Relaxed structures: CsLiZnS2

In CsLiZnS2, every S atom was replaced by Se or Te. Each began in the structure of CsLiZnS2, and the atoms and the lattice relaxed within its symmetry.

CsLiZnS2 (I-4m2), relaxed in r2SCAN+D3(BJ):
{"group": "I-4m2", "cell": {"a": 4.011, "c": 14.012}, "sites": [["Cs", "2a", 0, 0, 0], ["Li", "2d", 0, 0.5, 0.75], ["S", "4e", 0, 0, 0.3426], ["Zn", "2c", 0, 0.5, 0.25]]}

CsLiZnSe2 (I-4m2), relaxed in r2SCAN+D3(BJ):
{"group": "I-4m2", "cell": {"a": 4.168, "c": 14.545}, "sites": [["Cs", "2a", 0, 0, 0], ["Li", "2d", 0, 0.5, 0.75], ["Se", "4e", 0, 0, 0.3466], ["Zn", "2c", 0, 0.5, 0.25]]}

CsLiZnTe2 (I-4m2), relaxed in r2SCAN+D3(BJ):
{"group": "I-4m2", "cell": {"a": 4.444, "c": 15.538}, "sites": [["Cs", "2a", 0, 0, 0], ["Li", "2d", 0, 0.5, 0.75], ["Te", "4e", 0, 0, 0.3508], ["Zn", "2c", 0, 0.5, 0.25]]}

CsLiZnSe2 (I-4m2), held on the lattice of CsLiZnS2, relaxed in r2SCAN:
{"group": "I-4m2", "cell": {"a": 4.045, "c": 14.148}, "sites": [["Cs", "2a", 0, 0, 0], ["Li", "2d", 0, 0.5, 0.75], ["Se", "4e", 0, 0, 0.3503], ["Zn", "2c", 0, 0.5, 0.25]]}

CsLiZnSe2 (I-4m2), held on the lattice of CsLiZnS2, relaxed in PBEsol:
{"group": "I-4m2", "cell": {"a": 3.999, "c": 13.889}, "sites": [["Cs", "2a", 0, 0, 0], ["Li", "2d", 0, 0.5, 0.75], ["Se", "4e", 0, 0, 0.353], ["Zn", "2c", 0, 0.5, 0.25]]}

CsLiZnSe2 (I-4m2), held on the lattice of CsLiZnS2, relaxed in r2SCAN+D3(BJ):
{"group": "I-4m2", "cell": {"a": 4.01, "c": 14.014}, "sites": [["Cs", "2a", 0, 0, 0], ["Li", "2d", 0, 0.5, 0.75], ["Se", "4e", 0, 0, 0.3514], ["Zn", "2c", 0, 0.5, 0.25]]}
